Relaxed surfaces of Ni5CdB4 (C2/m)

Miller indices refer to the conventional cell with roughly a = 9.6 Å, b = 2.9 Å, c = 14.4 Å, beta = 112.1°. A slab's termination, or an adsorbate's site, needn't be the most stable one. Unless it was free, the lattice is the bulk crystal's, which may come from another functional.

A (001) slab (8 B, 2 Cd and 10 Ni atoms), relaxed in r2SCAN:
20
Lattice="2.9198 0 0 -1.4599 4.7735 0 0 0 27.0989" pbc="T T F"
Cd 1.46 3.294 7.178
Ni 0 1.646 9
Ni 0 4.198 9.229
B 1.46 2.918 9.778
B 1.46 1.156 10.311
Ni 1.46 4.582 11.206
Ni 0 2.445 11.364
B 1.46 1.051 12.13
B 0 4.097 12.666
Ni 1.46 2.691 13.451
Ni 0 0.565 13.648
B 0 3.932 14.433
B 0 2.204 14.968
Ni 1.46 0.811 15.735
Ni 1.46 3.448 15.893
B 0 2.1 16.787
B 0 0.337 17.321
Ni 0 3.831 17.87
Ni 1.46 1.61 18.099
Cd 1.46 4.735 19.92

A (001) slab with H added as an adsorbate (24 B, 6 Cd, 1 H and 30 Ni atoms), relaxed in r2SCAN with the first 30 atoms held:
61
Lattice="-4.3797 4.7735 0 -4.3797 -4.7735 0 0 0 27.0989" pbc="T T F"
Cd -5.84 -1.479 5.928
Cd -2.92 -1.479 5.928
Cd -4.38 3.294 5.928
Ni -4.38 -3.128 7.75
Ni -5.84 1.646 7.75
Ni -2.92 1.646 7.75
Ni -7.3 -0.576 7.979
Ni -4.38 -0.576 7.979
Ni -1.46 -0.576 7.979
B -5.84 -1.855 8.528
B -2.92 -1.855 8.528
B -4.38 2.918 8.528
B -7.3 1.156 9.061
B -4.38 1.156 9.061
B -1.46 1.156 9.061
Ni -5.84 -0.192 9.956
Ni -2.92 -0.192 9.956
Ni -4.38 4.582 9.956
Ni -4.38 -2.328 10.114
Ni -5.84 2.445 10.114
Ni -2.92 2.445 10.114
B -7.3 1.051 10.88
B -4.38 1.051 10.88
B -1.46 1.051 10.88
B -7.3 -0.676 11.416
B -4.38 -0.676 11.416
B -1.46 -0.676 11.416
Ni -5.84 -2.083 12.201
Ni -2.92 -2.083 12.201
Ni -4.38 2.691 12.201
Ni -4.376 -4.21 12.401
Ni -5.843 0.563 12.401
Ni -2.92 0.572 12.389
B -7.3 -0.839 13.192
B -4.382 -0.841 13.178
B -1.457 -0.841 13.178
B -4.378 -2.575 13.713
B -5.841 2.199 13.713
B -2.92 2.218 13.722
Ni -7.3 0.805 14.5
Ni -4.371 0.81 14.469
Ni -1.469 0.81 14.469
Ni -2.92 -1.327 14.598
Ni -5.813 -1.324 14.672
Ni -4.407 3.449 14.672
B -4.395 -2.708 15.525
B -5.825 2.065 15.525
B -2.92 2.115 15.526
B -2.92 0.355 16.029
B -4.418 -4.471 16.078
B -5.802 0.302 16.078
Ni -7.3 -0.939 16.644
Ni -4.292 -0.987 16.666
Ni -1.547 -0.987 16.666
Ni -4.364 1.592 16.848
Ni -1.475 1.592 16.848
Ni -7.3 1.588 16.857
H -2.92 -1.707 17.562
Cd -5.814 0.01 18.675
Cd -0.026 0.01 18.675
Cd -2.92 0.458 18.824

A (001) slab with H added as an adsorbate (24 B, 6 Cd, 1 H and 30 Ni atoms), relaxed in r2SCAN with the first 30 atoms held:
61
Lattice="-4.3797 4.7735 0 -4.3797 -4.7735 0 0 0 27.0989" pbc="T T F"
Cd -5.84 -1.479 5.928
Cd -2.92 -1.479 5.928
Cd -4.38 3.294 5.928
Ni -4.38 -3.128 7.75
Ni -5.84 1.646 7.75
Ni -2.92 1.646 7.75
Ni -7.3 -0.576 7.979
Ni -4.38 -0.576 7.979
Ni -1.46 -0.576 7.979
B -5.84 -1.855 8.528
B -2.92 -1.855 8.528
B -4.38 2.918 8.528
B -7.3 1.156 9.061
B -4.38 1.156 9.061
B -1.46 1.156 9.061
Ni -5.84 -0.192 9.956
Ni -2.92 -0.192 9.956
Ni -4.38 4.582 9.956
Ni -4.38 -2.328 10.114
Ni -5.84 2.445 10.114
Ni -2.92 2.445 10.114
B -7.3 1.051 10.88
B -4.38 1.051 10.88
B -1.46 1.051 10.88
B -7.3 -0.676 11.416
B -4.38 -0.676 11.416
B -1.46 -0.676 11.416
Ni -5.84 -2.083 12.201
Ni -2.92 -2.083 12.201
Ni -4.38 2.691 12.201
Ni -4.38 -4.213 12.396
Ni -5.836 0.568 12.402
Ni -2.923 0.568 12.402
B -7.302 -0.846 13.185
B -4.38 -0.829 13.184
B -1.458 -0.846 13.185
B -4.38 -2.573 13.671
B -5.835 2.203 13.732
B -2.925 2.203 13.732
Ni -7.294 0.804 14.485
Ni -4.38 0.807 14.521
Ni -1.465 0.804 14.485
Ni -5.829 -1.326 14.637
Ni -2.93 -1.326 14.637
Ni -4.38 3.44 14.65
B -4.38 -2.697 15.433
B -5.851 2.079 15.553
B -2.909 2.079 15.553
B -4.38 -4.495 16.065
B -5.853 0.344 16.096
B -2.906 0.344 16.096
Ni -7.284 -0.962 16.627
Ni -1.476 -0.962 16.627
Ni -4.38 -0.99 16.659
Ni -5.733 -3.167 16.848
Ni -3.026 -3.167 16.848
Ni -4.38 1.594 16.914
H -4.38 -2.36 17.714
Cd -5.915 0.076 18.677
Cd -2.845 0.076 18.677
Cd -4.38 3.723 18.78

A (001) slab with H added as an adsorbate (24 B, 6 Cd, 1 H and 30 Ni atoms), relaxed in r2SCAN with the first 30 atoms held:
61
Lattice="-4.3797 4.7735 0 -4.3797 -4.7735 0 0 0 27.0989" pbc="T T F"
Cd -5.84 -1.479 5.928
Cd -2.92 -1.479 5.928
Cd -4.38 3.294 5.928
Ni -4.38 -3.128 7.75
Ni -5.84 1.646 7.75
Ni -2.92 1.646 7.75
Ni -7.3 -0.576 7.979
Ni -4.38 -0.576 7.979
Ni -1.46 -0.576 7.979
B -5.84 -1.855 8.528
B -2.92 -1.855 8.528
B -4.38 2.918 8.528
B -7.3 1.156 9.061
B -4.38 1.156 9.061
B -1.46 1.156 9.061
Ni -5.84 -0.192 9.956
Ni -2.92 -0.192 9.956
Ni -4.38 4.582 9.956
Ni -4.38 -2.328 10.114
Ni -5.84 2.445 10.114
Ni -2.92 2.445 10.114
B -7.3 1.051 10.88
B -4.38 1.051 10.88
B -1.46 1.051 10.88
B -7.3 -0.676 11.416
B -4.38 -0.676 11.416
B -1.46 -0.676 11.416
Ni -5.84 -2.083 12.201
Ni -2.92 -2.083 12.201
Ni -4.38 2.691 12.201
Ni -4.38 -4.211 12.41
Ni -5.843 0.563 12.399
Ni -2.916 0.564 12.399
B -7.307 -0.842 13.185
B -4.38 -0.839 13.185
B -1.453 -0.842 13.185
B -4.38 -2.568 13.714
B -5.833 2.199 13.717
B -2.926 2.199 13.718
Ni -7.296 0.813 14.512
Ni -4.379 0.818 14.474
Ni -1.464 0.813 14.512
Ni -5.855 -1.331 14.614
Ni -2.904 -1.332 14.613
Ni -4.38 3.443 14.674
B -4.379 -2.664 15.52
B -5.849 2.11 15.541
B -2.911 2.11 15.543
B -4.38 -4.423 16.078
B -5.836 0.371 16.148
B -2.923 0.373 16.153
Ni -4.378 -0.897 16.52
Ni -7.281 -0.921 16.617
Ni -1.48 -0.921 16.617
Ni -4.381 1.649 16.821
Ni -5.811 -3.134 16.859
Ni -2.947 -3.136 16.86
Cd -5.865 -0.882 18.734
Cd -2.894 -0.919 18.737
Cd -4.382 4.588 18.66
H -4.378 -0.765 19.936

A (001) slab with H added as an adsorbate (24 B, 6 Cd, 1 H and 30 Ni atoms), relaxed in r2SCAN with the first 30 atoms held:
61
Lattice="-4.3797 4.7735 0 -4.3797 -4.7735 0 0 0 27.0989" pbc="T T F"
Cd -5.84 -1.479 5.928
Cd -2.92 -1.479 5.928
Cd -4.38 3.294 5.928
Ni -4.38 -3.128 7.75
Ni -5.84 1.646 7.75
Ni -2.92 1.646 7.75
Ni -7.3 -0.576 7.979
Ni -4.38 -0.576 7.979
Ni -1.46 -0.576 7.979
B -5.84 -1.855 8.528
B -2.92 -1.855 8.528
B -4.38 2.918 8.528
B -7.3 1.156 9.061
B -4.38 1.156 9.061
B -1.46 1.156 9.061
Ni -5.84 -0.192 9.956
Ni -2.92 -0.192 9.956
Ni -4.38 4.582 9.956
Ni -4.38 -2.328 10.114
Ni -5.84 2.445 10.114
Ni -2.92 2.445 10.114
B -7.3 1.051 10.88
B -4.38 1.051 10.88
B -1.46 1.051 10.88
B -7.3 -0.676 11.416
B -4.38 -0.676 11.416
B -1.46 -0.676 11.416
Ni -5.84 -2.083 12.201
Ni -2.92 -2.083 12.201
Ni -4.38 2.691 12.201
Ni -4.38 -4.215 12.409
Ni -5.841 0.56 12.4
Ni -2.919 0.56 12.4
B -7.298 -0.841 13.187
B -4.38 -0.842 13.189
B -1.461 -0.841 13.187
B -4.38 -2.573 13.716
B -5.839 2.2 13.717
B -2.92 2.2 13.717
Ni -7.285 0.815 14.501
Ni -4.38 0.82 14.485
Ni -1.475 0.815 14.501
Ni -5.846 -1.336 14.642
Ni -2.914 -1.336 14.642
Ni -4.38 3.441 14.633
B -4.38 -2.678 15.512
B -5.839 2.115 15.537
B -2.92 2.115 15.537
B -5.844 0.365 16.144
B -2.916 0.365 16.144
B -4.38 -4.408 16.177
Ni -7.301 -0.908 16.599
Ni -4.38 -0.903 16.577
Ni -1.459 -0.908 16.599
Ni -5.842 -3.14 16.848
Ni -2.918 -3.14 16.848
Ni -4.38 1.64 16.822
Cd -5.843 -1.158 18.726
Cd -2.917 -1.158 18.726
Cd -4.38 4.703 18.694
H -4.38 4.609 20.4

A (001) slab (24 B, 6 Cd and 30 Ni atoms), relaxed in r2SCAN with the first 30 atoms held:
60
Lattice="-4.3797 4.7735 0 -4.3797 -4.7735 0 0 0 27.0989" pbc="T T F"
Cd -5.84 -1.479 5.928
Cd -2.92 -1.479 5.928
Cd -4.38 3.294 5.928
Ni -4.38 -3.128 7.75
Ni -5.84 1.646 7.75
Ni -2.92 1.646 7.75
Ni -7.3 -0.576 7.979
Ni -4.38 -0.576 7.979
Ni -1.46 -0.576 7.979
B -5.84 -1.855 8.528
B -2.92 -1.855 8.528
B -4.38 2.918 8.528
B -7.3 1.156 9.061
B -4.38 1.156 9.061
B -1.46 1.156 9.061
Ni -5.84 -0.192 9.956
Ni -2.92 -0.192 9.956
Ni -4.38 4.582 9.956
Ni -4.38 -2.328 10.114
Ni -5.84 2.445 10.114
Ni -2.92 2.445 10.114
B -7.3 1.051 10.88
B -4.38 1.051 10.88
B -1.46 1.051 10.88
B -7.3 -0.676 11.416
B -4.38 -0.676 11.416
B -1.46 -0.676 11.416
Ni -5.84 -2.083 12.201
Ni -2.92 -2.083 12.201
Ni -4.38 2.691 12.201
Ni -4.38 -4.208 12.397
Ni -5.839 0.565 12.397
Ni -2.92 0.565 12.398
B -7.3 -0.841 13.183
B -4.38 -0.841 13.183
B -1.46 -0.841 13.183
B -4.38 -2.568 13.718
B -5.84 2.206 13.718
B -2.92 2.206 13.717
Ni -7.3 0.813 14.482
Ni -4.38 0.813 14.483
Ni -1.46 0.813 14.483
Ni -5.839 -1.324 14.644
Ni -2.92 -1.324 14.644
Ni -4.38 3.45 14.644
B -4.38 -2.67 15.537
B -5.84 2.104 15.537
B -2.92 2.103 15.537
B -4.38 -4.434 16.069
B -5.839 0.339 16.069
B -2.92 0.34 16.07
Ni -7.3 -0.938 16.62
Ni -4.379 -0.937 16.62
Ni -1.46 -0.937 16.62
Ni -5.84 -3.159 16.846
Ni -2.92 -3.161 16.846
Ni -4.38 1.614 16.846
Cd -5.84 -0.035 18.672
Cd -2.92 -0.038 18.672
Cd -4.38 4.738 18.672

A (001) slab with CH3 added as an adsorbate (24 B, 1 C, 6 Cd, 3 H and 30 Ni atoms), relaxed in r2SCAN with the first 30 atoms held:
64
Lattice="-4.3797 4.7735 0 -4.3797 -4.7735 0 0 0 27.0989" pbc="T T F"
Cd -5.84 -1.479 5.928
Cd -2.92 -1.479 5.928
Cd -4.38 3.294 5.928
Ni -4.38 -3.128 7.75
Ni -5.84 1.646 7.75
Ni -2.92 1.646 7.75
Ni -7.3 -0.576 7.979
Ni -4.38 -0.576 7.979
Ni -1.46 -0.576 7.979
B -5.84 -1.855 8.528
B -2.92 -1.855 8.528
B -4.38 2.918 8.528
B -7.3 1.156 9.061
B -4.38 1.156 9.061
B -1.46 1.156 9.061
Ni -5.84 -0.192 9.956
Ni -2.92 -0.192 9.956
Ni -4.38 4.582 9.956
Ni -4.38 -2.328 10.114
Ni -5.84 2.445 10.114
Ni -2.92 2.445 10.114
B -7.3 1.051 10.88
B -4.38 1.051 10.88
B -1.46 1.051 10.88
B -7.3 -0.676 11.416
B -4.38 -0.676 11.416
B -1.46 -0.676 11.416
Ni -5.84 -2.083 12.201
Ni -2.92 -2.083 12.201
Ni -4.38 2.691 12.201
Ni -4.378 -4.214 12.41
Ni -5.84 0.564 12.4
Ni -2.921 0.562 12.399
B -7.297 -0.843 13.185
B -4.379 -0.837 13.186
B -1.463 -0.845 13.187
B -4.377 -2.571 13.708
B -5.84 2.203 13.725
B -2.921 2.198 13.72
Ni -7.283 0.811 14.511
Ni -4.378 0.814 14.489
Ni -1.475 0.813 14.497
Ni -5.836 -1.338 14.621
Ni -2.932 -1.331 14.646
Ni -4.367 3.443 14.635
B -4.37 -2.663 15.511
B -5.844 2.1 15.538
B -2.928 2.111 15.545
B -4.369 -4.427 16.04
B -2.937 0.357 16.15
B -5.839 0.366 16.192
Ni -7.29 -0.915 16.602
Ni -4.399 -0.913 16.608
Ni -1.451 -0.912 16.575
Ni -5.827 -3.132 16.824
Ni -4.378 1.64 16.836
Ni -2.947 -3.155 16.873
Cd -0.046 0.014 18.612
Cd -2.804 -1.191 18.728
Cd -5.886 -1.152 18.815
C -6.007 -1.002 20.986
H -7.001 -1.289 21.324
H -5.804 0.025 21.289
H -5.273 -1.665 21.441

A (001) slab with CH3 added as an adsorbate (24 B, 1 C, 6 Cd, 3 H and 30 Ni atoms), relaxed in r2SCAN with the first 30 atoms held:
64
Lattice="-4.3797 4.7735 0 -4.3797 -4.7735 0 0 0 27.0989" pbc="T T F"
Cd -5.84 -1.479 5.928
Cd -2.92 -1.479 5.928
Cd -4.38 3.294 5.928
Ni -4.38 -3.128 7.75
Ni -5.84 1.646 7.75
Ni -2.92 1.646 7.75
Ni -7.3 -0.576 7.979
Ni -4.38 -0.576 7.979
Ni -1.46 -0.576 7.979
B -5.84 -1.855 8.528
B -2.92 -1.855 8.528
B -4.38 2.918 8.528
B -7.3 1.156 9.061
B -4.38 1.156 9.061
B -1.46 1.156 9.061
Ni -5.84 -0.192 9.956
Ni -2.92 -0.192 9.956
Ni -4.38 4.582 9.956
Ni -4.38 -2.328 10.114
Ni -5.84 2.445 10.114
Ni -2.92 2.445 10.114
B -7.3 1.051 10.88
B -4.38 1.051 10.88
B -1.46 1.051 10.88
B -7.3 -0.676 11.416
B -4.38 -0.676 11.416
B -1.46 -0.676 11.416
Ni -5.84 -2.083 12.201
Ni -2.92 -2.083 12.201
Ni -4.38 2.691 12.201
Ni -4.38 -4.212 12.411
Ni -5.843 0.563 12.4
Ni -2.916 0.563 12.4
B -7.307 -0.843 13.186
B -4.38 -0.84 13.183
B -1.453 -0.843 13.186
B -4.38 -2.569 13.713
B -5.834 2.199 13.719
B -2.926 2.199 13.719
Ni -7.296 0.81 14.513
Ni -4.38 0.817 14.477
Ni -1.463 0.81 14.513
Ni -5.853 -1.332 14.612
Ni -2.907 -1.332 14.612
Ni -4.38 3.442 14.675
B -4.38 -2.673 15.518
B -5.849 2.105 15.543
B -2.91 2.105 15.543
B -4.38 -4.431 16.076
B -5.836 0.369 16.144
B -2.924 0.369 16.144
Ni -4.38 -0.907 16.524
Ni -7.276 -0.929 16.618
Ni -1.484 -0.929 16.618
Ni -4.38 1.64 16.829
Ni -5.812 -3.145 16.865
Ni -2.948 -3.145 16.865
Cd -4.38 4.602 18.644
Cd -5.83 -0.877 18.715
Cd -2.929 -0.877 18.715
C -4.38 -0.675 20.632
H -5.237 -0.091 20.985
H -3.523 -0.091 20.985
H -4.38 -1.634 21.148

A (001) slab (24 B, 6 Cd and 30 Ni atoms), relaxed in r2SCAN with the first 30 atoms held:
60
Lattice="-4.3797 4.7735 0 -4.3797 -4.7735 0 0 0 27.0989" pbc="T T F"
Cd -5.84 -1.479 5.928
Cd -2.92 -1.479 5.928
Cd -4.38 3.294 5.928
Ni -4.38 -3.128 7.75
Ni -5.84 1.646 7.75
Ni -2.92 1.646 7.75
Ni -7.3 -0.576 7.979
Ni -4.38 -0.576 7.979
Ni -1.46 -0.576 7.979
B -5.84 -1.855 8.528
B -2.92 -1.855 8.528
B -4.38 2.918 8.528
B -7.3 1.156 9.061
B -4.38 1.156 9.061
B -1.46 1.156 9.061
Ni -5.84 -0.192 9.956
Ni -2.92 -0.192 9.956
Ni -4.38 4.582 9.956
Ni -4.38 -2.328 10.114
Ni -5.84 2.445 10.114
Ni -2.92 2.445 10.114
B -7.3 1.051 10.88
B -4.38 1.051 10.88
B -1.46 1.051 10.88
B -7.3 -0.676 11.416
B -4.38 -0.676 11.416
B -1.46 -0.676 11.416
Ni -5.84 -2.083 12.201
Ni -2.92 -2.083 12.201
Ni -4.38 2.691 12.201
Ni -4.38 -4.213 12.403
Ni -5.84 0.561 12.397
Ni -2.919 0.561 12.397
B -7.299 -0.843 13.188
B -4.38 -0.838 13.19
B -1.461 -0.843 13.188
B -4.38 -2.571 13.713
B -5.841 2.2 13.72
B -2.919 2.2 13.72
Ni -7.291 0.815 14.491
Ni -4.379 0.82 14.475
Ni -1.469 0.815 14.491
Ni -5.841 -1.331 14.645
Ni -2.919 -1.331 14.645
Ni -4.38 3.442 14.645
B -4.38 -2.667 15.517
B -5.843 2.104 15.541
B -2.916 2.104 15.541
B -4.38 -4.419 16.08
B -5.841 0.36 16.15
B -2.919 0.36 16.151
Ni -7.303 -0.924 16.607
Ni -4.38 -0.913 16.595
Ni -1.457 -0.925 16.606
Ni -5.823 -3.147 16.849
Ni -2.937 -3.146 16.849
Ni -4.38 1.634 16.825
Cd -4.381 4.597 18.675
Cd -5.859 -1.034 18.759
Cd -2.9 -1.042 18.759
